Relaxed crystal structures

ThPdIn (P-62m), relaxed in r2SCAN:
{"group": "P-62m", "cell": {"a": 7.574, "c": 4.226}, "sites": [["Th", "3f", 0.416, 0, 0], ["Pd", "1a", 0, 0, 0], ["Pd", "2d", "1/3", "2/3", 0.5], ["In", "3g", 0.7544, 0, 0.5]]}

ThPdSn (P-62m), relaxed in r2SCAN:
{"group": "P-62m", "cell": {"a": 7.493, "c": 4.374}, "sites": [["Th", "3f", 0.4063, 0, 0], ["Pd", "1a", 0, 0, 0], ["Pd", "2d", "1/3", "2/3", 0.5], ["Sn", "3g", 0.7439, 0, 0.5]]}

ThPdSn (P-62m), relaxed in r2SCAN:
{"group": "P-62m", "cell": {"a": 7.687, "c": 4.309}, "sites": [["Th", "3f", 0.4097, 0, 0], ["Sn", "1a", 0, 0, 0], ["Sn", "2d", "1/3", "2/3", 0.5], ["Pd", "3g", 0.7209, 0, 0.5]]}

NiPdGe (P-62m), relaxed in r2SCAN:
{"group": "P-62m", "cell": {"a": 6.245, "c": 3.563}, "sites": [["Pd", "3f", 0.4025, 0, 0], ["Ge", "1a", 0, 0, 0], ["Ge", "2d", "1/3", "2/3", 0.5], ["Ni", "3g", 0.7467, 0, 0.5]]}

Ni3Pd3Ge2Si (P-62m), relaxed in LDA:
{"group": "P-62m", "cell": {"a": 6.12, "c": 3.472}, "sites": [["Pd", "3f", 0.3949, 0, 0], ["Si", "1a", 0, 0, 0], ["Ge", "2d", "1/3", "2/3", 0.5], ["Ni", "3g", 0.7533, 0, 0.5]]}

Ni3Pd3Si2P (P-62m), relaxed in r2SCAN:
{"group": "P-62m", "cell": {"a": 6.127, "c": 3.423}, "sites": [["Pd", "3f", 0.4017, 0, 0], ["P", "1a", 0, 0, 0], ["Si", "2d", "1/3", "2/3", 0.5], ["Ni", "3g", 0.7505, 0, 0.5]]}

Ni3Pd3Si2P (P-62m), relaxed in LDA:
{"group": "P-62m", "cell": {"a": 6.054, "c": 3.376}, "sites": [["Pd", "3f", 0.4003, 0, 0], ["P", "1a", 0, 0, 0], ["Si", "2d", "1/3", "2/3", 0.5], ["Ni", "3g", 0.7504, 0, 0.5]]}

Ni3Pd3Ge2As (P-62m), relaxed in r2SCAN:
{"group": "P-62m", "cell": {"a": 6.277, "c": 3.545}, "sites": [["Pd", "3f", 0.4047, 0, 0], ["As", "1a", 0, 0, 0], ["Ge", "2d", "1/3", "2/3", 0.5], ["Ni", "3g", 0.7471, 0, 0.5]]}

Ni3Pd3Ge2As (P-62m), relaxed in LDA:
{"group": "P-62m", "cell": {"a": 6.19, "c": 3.484}, "sites": [["Pd", "3f", 0.4038, 0, 0], ["As", "1a", 0, 0, 0], ["Ge", "2d", "1/3", "2/3", 0.5], ["Ni", "3g", 0.7471, 0, 0.5]]}

Pd2Si (P-62m), relaxed in LDA:
{"group": "P-62m", "cell": {"a": 6.399, "c": 3.442}, "sites": [["Pd", "3f", 0.3932, 0, 0], ["Si", "1a", 0, 0, 0], ["Si", "2d", "1/3", "2/3", 0.5], ["Pd", "3g", 0.7345, 0, 0.5]]}
